Relaxed surfaces of NaZr2P3O12 (R-3c)

Miller indices refer to the conventional cell with roughly a = 8.8 Å, c = 22.8 Å. A slab's termination, or an adsorbate's site, needn't be the most stable one. Unless it was free, the lattice is the bulk crystal's, which may come from another functional.

A (01-12) slab (4 Na, 48 O, 12 P and 8 Zr atoms), relaxed in r2SCAN with the first 26 atoms held:
72
Lattice="8.8566 0 0 0 9.1228 0 0 0 27.7039" pbc="T T F"
O 3.47 4.213 11.684
O 0.958 8.774 11.684
Zr 4.428 2.37 12.013
Zr 0 6.931 12.013
P 7.565 3.701 12.529
P 5.72 8.262 12.529
O 5.359 0.628 12.565
O 6.039 3.58 12.619
O 7.926 5.189 12.565
O 7.246 8.141 12.619
O 8.205 2.961 13.71
O 5.08 7.523 13.71
Na 0 0.525 13.852
Na 4.428 5.086 13.852
O 3.777 2.649 13.994
O 0.652 7.211 13.994
O 3.497 0.422 15.139
O 1.61 2.031 15.085
O 0.931 4.983 15.139
O 2.818 6.592 15.085
P 3.137 1.91 15.175
P 1.292 6.471 15.175
Zr 0 3.241 15.691
Zr 4.428 7.803 15.691
O 7.898 1.398 16.02
O 5.387 5.96 16.02
O 4.955 2.224 7.629
O 8.234 6.883 7.612
Na 8.288 8.955 8.266
O 7.241 1.818 8.727
O 5.498 0.044 8.839
P 5.653 1.623 8.762
O 7.936 4.668 8.815
P 7.609 6.191 8.762
O 6.057 6.331 8.782
Zr 8.771 2.979 9.45
Zr 4.537 7.482 9.436
O 0.95 1.126 9.643
O 3.392 5.774 9.696
O 1.676 3.954 9.911
O 2.774 8.557 9.895
O 8.101 6.804 10.12
O 5.225 2.146 10.172
P 1.862 0.394 10.667
P 2.561 4.949 10.681
O 8.077 3 11.264
O 5.206 7.556 11.27
O 2.686 1.403 11.467
O 1.675 5.894 11.508
O 7.114 4.208 16.237
O 6.104 8.84 16.196
O 3.649 2.611 16.44
O 0.777 7.177 16.434
P 6.989 0.662 17.023
P 6.29 5.217 17.037
O 0.796 3.465 17.532
O 3.673 7.93 17.584
O 6.104 1.657 17.793
O 7.202 6.177 17.809
O 7.82 8.959 18.008
O 5.379 4.484 18.061
Zr 4.342 2.632 18.254
Zr 0.108 7.252 18.268
O 3.507 0.943 18.889
P 1.224 3.988 18.942
O 1.07 5.567 18.865
O 1.628 8.403 18.922
P 3.18 8.542 18.942
O 2.813 3.792 18.977
Na 3.859 5.779 19.438
O 0.526 3.387 20.075
O 3.806 7.85 20.092

A (01-12) slab (4 Na, 48 O, 12 P and 8 Zr atoms), relaxed in r2SCAN with the first 28 atoms held:
72
Lattice="8.8566 0 0 0 9.1228 0 0 0 27.5623" pbc="T T F"
O 6.135 1.118 11.452
O 7.15 5.68 11.452
O 5.387 3.95 11.684
O 7.898 8.512 11.684
Zr 4.428 2.107 12.013
Zr 0 6.669 12.013
P 1.292 3.439 12.529
P 3.137 8 12.529
O 3.497 0.365 12.565
O 2.818 3.318 12.619
O 0.931 4.927 12.565
O 1.61 7.879 12.619
O 0.652 2.699 13.71
O 3.777 7.26 13.71
Na 0 0.262 13.852
Na 4.428 4.824 13.852
O 5.08 2.387 13.994
O 8.205 6.948 13.994
O 5.359 0.159 15.139
O 7.246 1.769 15.085
O 7.926 4.721 15.139
O 6.039 6.33 15.085
P 5.72 1.648 15.175
P 7.565 6.209 15.175
Zr 0 2.979 15.691
Zr 4.428 7.54 15.691
O 0.958 1.136 16.02
O 3.47 5.697 16.02
O 3.721 1.996 7.531
O 0.708 6.558 7.531
Na 3.985 3.988 8.451
Na 0.443 8.55 8.451
P 3.126 1.32 8.712
O 1.549 1.432 8.709
P 1.302 5.882 8.712
O 2.88 5.993 8.709
O 1.018 4.34 8.751
O 3.411 8.902 8.751
Zr 0.071 2.694 9.468
Zr 4.357 7.256 9.468
O 7.869 0.867 9.638
O 5.416 5.428 9.638
O 7.174 3.699 9.884
O 6.111 8.26 9.884
O 3.63 1.961 10.035
O 0.798 6.522 10.035
P 6.992 0.124 10.691
P 6.293 4.685 10.691
O 0.806 2.755 11.217
O 3.623 7.317 11.217
O 1.742 3.981 16.016
O 2.686 8.543 16.016
O 5.197 2.373 16.394
O 8.087 6.934 16.394
P 1.898 0.352 16.972
P 2.53 4.913 16.972
O 8.154 3.204 17.496
O 5.131 7.765 17.496
O 2.842 1.288 17.71
O 1.586 5.849 17.71
O 3.356 4.076 17.944
O 1.073 8.637 17.944
Zr 4.549 2.408 18.299
Zr 8.736 6.969 18.299
O 5.388 0.695 18.852
O 6.115 3.497 18.864
P 7.673 3.701 18.929
O 7.897 5.256 18.852
O 7.17 8.058 18.864
P 5.612 8.262 18.929
O 8.355 3.038 20.034
O 4.93 7.6 20.034

A (10-14) slab (6 Na, 72 O, 18 P and 12 Zr atoms), relaxed in r2SCAN:
108
Lattice="8.8566 0 0 0 12.7148 0 0 0 28.3492" pbc="T T F"
O 4.154 0.466 7.516
O 3.871 3.024 7.483
O 4.702 6.824 7.516
O 4.986 9.381 7.483
O 1.887 1.474 7.964
Zr 4.582 4.854 8.031
O 6.969 7.831 7.964
Zr 4.275 11.212 8.031
P 3.339 1.681 8.14
P 5.518 8.039 8.14
O 6.348 4.363 8.578
O 2.509 10.721 8.578
O 7.849 2.36 9.021
O 1.007 8.718 9.021
Na 0.4 0.723 9.497
Na 8.457 7.08 9.497
O 3.741 1.769 9.646
O 5.116 8.127 9.646
P 7.135 3.475 9.664
O 3.608 5.178 9.652
P 1.722 9.833 9.664
O 5.248 11.536 9.652
O 8 4.53 10.375
O 0.857 10.888 10.375
O 6.037 3.017 10.648
O 2.82 9.374 10.648
P 3.141 5.299 11.144
O 1.641 5.462 11.116
P 5.715 11.656 11.144
O 7.216 11.819 11.116
Zr 4.44 2.165 11.54
Zr 4.416 8.523 11.54
O 5.041 0.154 11.769
O 3.584 4.031 11.849
O 3.815 6.511 11.769
O 5.273 10.388 11.849
O 0.645 0.435 12.045
O 8.212 6.793 12.045
O 0.776 2.901 12.284
Zr 8.854 4.81 12.251
O 8.081 9.259 12.284
Zr 0.003 11.168 12.251
O 2.814 1.467 12.673
O 6.042 7.824 12.673
P 1.293 1.575 12.845
P 7.564 7.932 12.845
O 7.164 4.187 13.222
O 1.692 10.545 13.222
O 5.41 2.379 13.395
O 3.446 8.736 13.395
O 0.959 5.284 14.017
O 7.897 11.642 14.017
Na 4.428 0.188 14.175
P 6.288 3.367 14.175
Na 4.428 6.546 14.175
P 2.568 9.724 14.175
O 0.959 1.449 14.332
O 7.897 7.807 14.332
O 5.41 4.355 14.954
O 3.446 10.713 14.954
O 7.164 2.547 15.127
O 1.692 8.904 15.127
P 1.293 5.159 15.504
P 7.564 11.516 15.504
O 2.814 5.267 15.676
O 6.042 11.625 15.676
Zr 8.854 1.924 16.099
O 0.776 3.832 16.065
Zr 0.003 8.281 16.099
O 8.081 10.19 16.065
O 0.645 6.298 16.304
O 8.212 12.656 16.304
O 3.584 2.703 16.5
O 5.273 9.061 16.5
O 3.815 0.223 16.58
O 5.041 6.58 16.58
Zr 4.44 4.569 16.809
Zr 4.416 10.926 16.809
O 1.641 1.272 17.233
P 3.141 1.435 17.205
O 7.216 7.63 17.233
P 5.715 7.793 17.205
O 6.037 3.717 17.701
O 2.82 10.074 17.701
O 8 2.204 17.974
O 0.857 8.561 17.974
O 3.608 1.556 18.697
P 7.135 3.258 18.686
O 3.741 4.964 18.703
O 5.248 7.913 18.697
P 1.722 9.616 18.686
O 5.116 11.322 18.703
Na 0.4 6.011 18.852
Na 8.457 12.369 18.852
O 7.849 4.374 19.328
O 1.007 10.731 19.328
O 6.348 2.37 19.771
O 2.509 8.728 19.771
P 3.339 5.052 20.209
P 5.518 11.41 20.209
Zr 4.582 1.88 20.318
Zr 4.275 8.237 20.318
O 1.887 5.26 20.385
O 6.969 11.617 20.385
O 4.154 6.267 20.834
O 4.702 12.625 20.834
O 3.871 3.71 20.866
O 4.986 10.067 20.866

A (11-26) slab (8 Na, 96 O, 24 P and 16 Zr atoms), relaxed in r2SCAN with the first 56 atoms held:
144
Lattice="12.7148 0 0 -6.1691 14.0449 0 0 0 28.2014" pbc="T T F"
P 5.731 0.074 11.825
P 3.932 4.171 11.825
O 3.451 9.991 11.85
O 0.982 10.175 12.004
O 2.047 7.911 12.08
O 8.392 2.557 12.214
O -0.353 12.634 12.203
O 2.955 5.263 12.279
O 3.303 13.848 12.315
O -0.529 2.658 12.509
O 2.035 0.796 12.818
O 4.748 3.651 13.013
O 5.096 12.236 13.049
O 5.829 0.897 13.113
O 8.405 4.864 13.125
O 6.004 9.588 13.248
O 7.069 7.324 13.324
P 8.49 3.38 13.502
O 4.6 7.508 13.477
P 4.12 13.328 13.502
O 0.712 6.091 13.747
Zr 2.702 6.772 13.722
Zr 9.059 6.772 13.722
O -1.261 10.422 13.671
P 5.919 8.185 13.861
O -1.757 6.04 13.98
O 11.105 0.422 14.12
O -3.054 8.699 14.081
Na 0.941 11.583 14.101
Na 7.299 11.583 14.101
O 9.809 3.081 14.221
P 2.132 0.937 14.34
Zr -1.008 2.35 14.479
Zr 5.349 2.35 14.479
O 7.339 3.03 14.455
O 3.144 12.744 14.531
O 3.451 1.614 14.724
P -0.438 5.741 14.699
P -2.238 9.838 14.699
O 0.982 1.797 14.878
O -4.122 13.578 14.954
O -0.353 4.257 15.077
O 2.223 8.224 15.088
O 3.303 5.471 15.189
O -3.214 10.931 15.153
O 6.017 8.326 15.383
O 8.58 6.463 15.692
O 5.096 3.858 15.923
O -1.421 9.318 15.887
O -0.34 6.565 15.987
O 2.235 10.532 15.999
O 6.004 1.211 16.122
O 0.9 12.992 16.198
P 4.12 4.951 16.376
P 2.32 9.048 16.376
O -1.569 13.175 16.351
O -0.516 12.097 7.361
O 0.559 9.821 7.59
O -1.979 10.013 7.616
O 6.962 9.184 7.817
O 4.852 12.93 7.807
O 4.394 9.072 7.933
P -0.649 10.764 7.995
Zr 2.497 9.762 8.205
Zr -3.802 9.455 8.326
O 2.783 11.625 8.519
P 5.735 8.691 8.69
Na 0.738 13.294 8.779
P 3.933 12.716 8.918
O 5.845 7.255 9.011
O 2.992 13.909 9.303
O -3.301 7.958 9.406
O -4.087 10.898 9.553
O -0.608 10.906 9.557
O 2.066 9.141 9.973
O 5.747 9.576 9.979
O 4.533 12.145 10.228
O -4.191 13.279 10.206
O -0.472 3.937 10.324
O -1.186 6.819 10.259
O 0.542 1.635 10.5
O 10.759 1.889 10.627
P -2.353 7.614 10.665
O 4.848 4.645 10.753
P -4.149 11.878 10.77
O 6.927 0.407 10.883
Na 6.461 6.119 10.887
Zr 2.432 1.149 10.951
Zr 8.977 1.096 10.955
P -0.59 2.614 10.96
O 4.434 0.392 11.07
O -1.935 9.018 11.19
O 3.042 2.988 11.288
Na 0.47 5.696 11.28
P 2.138 9.306 11.528
Zr 5.333 10.794 11.546
Zr -1.041 10.737 11.59
O 7.321 11.529 11.584
O -2.903 11.648 11.61
O 9.383 7.023 11.675
O 11.358 2.148 16.512
Zr -3.455 12.406 16.645
O 4.775 11.435 16.692
O 7.266 11.645 16.661
Zr 2.916 12.416 16.658
P -0.252 13.86 16.678
Na 7.605 3.415 16.918
O 5.029 6.127 16.908
O 10.063 0.08 16.959
O 3.639 8.728 17.108
P 8.664 6.519 17.24
Zr 5.556 7.969 17.216
Na 1.558 3.05 17.301
Zr -0.85 8.058 17.266
O 1.132 8.67 17.277
P 10.41 1.49 17.508
O 3.21 4.495 17.459
P 6.043 11.277 17.502
O -2.72 7.273 17.597
O 7.508 7.5 17.73
O 9.212 2.23 17.931
O 8.525 5.2 17.882
O -2.738 11.008 17.973
O 6.178 9.858 18.072
O -3.833 13.607 18.23
O -0.183 14.01 18.231
O 11.395 1.187 18.746
O 5.989 12.232 18.731
O 2.559 12.345 18.663
O -1.16 9.284 18.862
O 2.193 1.897 19.153
Na 8.061 9.064 19.271
P -2.074 10.453 19.263
P 2.335 0.473 19.509
O -1.074 11.579 19.758
Zr 5.691 13.767 19.878
Zr -0.603 13.409 20.013
P 2.589 12.431 20.235
O 3.68 0.133 20.271
O -3.071 10.123 20.307
O -5.054 14.017 20.387
O 1.314 13.316 20.618
O 3.871 13.324 20.577
O 2.618 11.139 20.918
